Relaxed crystal structures

Pd8Pt2Ga (C2/m), relaxed in r2SCAN:
{"group": "C2/m", "cell": {"a": 14.056, "b": 3.924, "c": 6.141, "beta": 105.27}, "sites": [["Pd", "4i", 0.0893, 0, 0.4446], ["Pd", "4i", 0.1801, 0, 0.9079], ["Pd", "4i", 0.3658, 0, 0.8245], ["Pd", "4i", 0.4558, 0, 0.2698], ["Pt", "4i", 0.275, 0, 0.3677], ["Ga", "2a", 0, 0, 0]]}

Pt2Ga3 (P-3m1), relaxed in r2SCAN:
{"group": "P-3m1", "cell": {"a": 4.241, "c": 5.259}, "sites": [["Pt", "2d", "1/3", "2/3", 0.167], ["Ga", "1a", 0, 0, 0], ["Ga", "2d", "1/3", "2/3", 0.6443]]}

PtGa (P6/mmm), relaxed in r2SCAN:
{"group": "P6/mmm", "cell": {"a": 5.397, "c": 4.186}, "sites": [["Pt", "3f", 0.5, 0, 0], ["Ga", "1a", 0, 0, 0], ["Ga", "2d", "1/3", "2/3", 0.5]]}

PtGa (P-62m), relaxed in r2SCAN:
{"group": "P-62m", "cell": {"a": 5.425, "c": 4.134}, "sites": [["Pt", "3f", 0.4566, 0, 0], ["Ga", "1a", 0, 0, 0], ["Ga", "2d", "1/3", "2/3", 0.5]]}

PdGa2 (Fm-3m), relaxed in r2SCAN:
{"group": "Fm-3m", "cell": {"a": 5.923}, "sites": [["Pd", "4a", 0, 0, 0], ["Ga", "8c", 0.25, 0.25, 0.25]]}

Pt3Ga2 (R-3m), relaxed in r2SCAN:
{"group": "R-3m", "cell": {"a": 5.434, "c": 19.644}, "sites": [["Pt", "18h", 0.4995, 0.5005, 0.1017], ["Ga", "6c", 0, 0, 0.1167], ["Ga", "6c", 0, 0, 0.3327]]}

Pt3Ga2 (R-3), relaxed in PBEsol:
{"group": "R-3", "cell": {"a": 5.42, "c": 19.445}, "sites": [["Pt", "18f", 0.4686, 0.4695, 0.1026], ["Ga", "6c", 0, 0, 0.1141], ["Ga", "6c", 0, 0, 0.3329]]}

Pt2Ga3 (P63/mmc), relaxed in PBEsol:
{"group": "P6_3/mmc", "cell": {"a": 3.862, "c": 13.126}, "sites": [["Pt", "4f", "1/3", "2/3", 0.144], ["Ga", "2b", 0, 0, 0.25], ["Ga", "4f", "1/3", "2/3", 0.9429]]}

PdPtGa2 (P-3m1), relaxed in r2SCAN:
{"group": "P-3m1", "cell": {"a": 3.756, "c": 5.513}, "sites": [["Pt", "1a", 0, 0, 0], ["Pd", "1b", 0, 0, 0.5], ["Ga", "2d", "1/3", "2/3", 0.244]]}
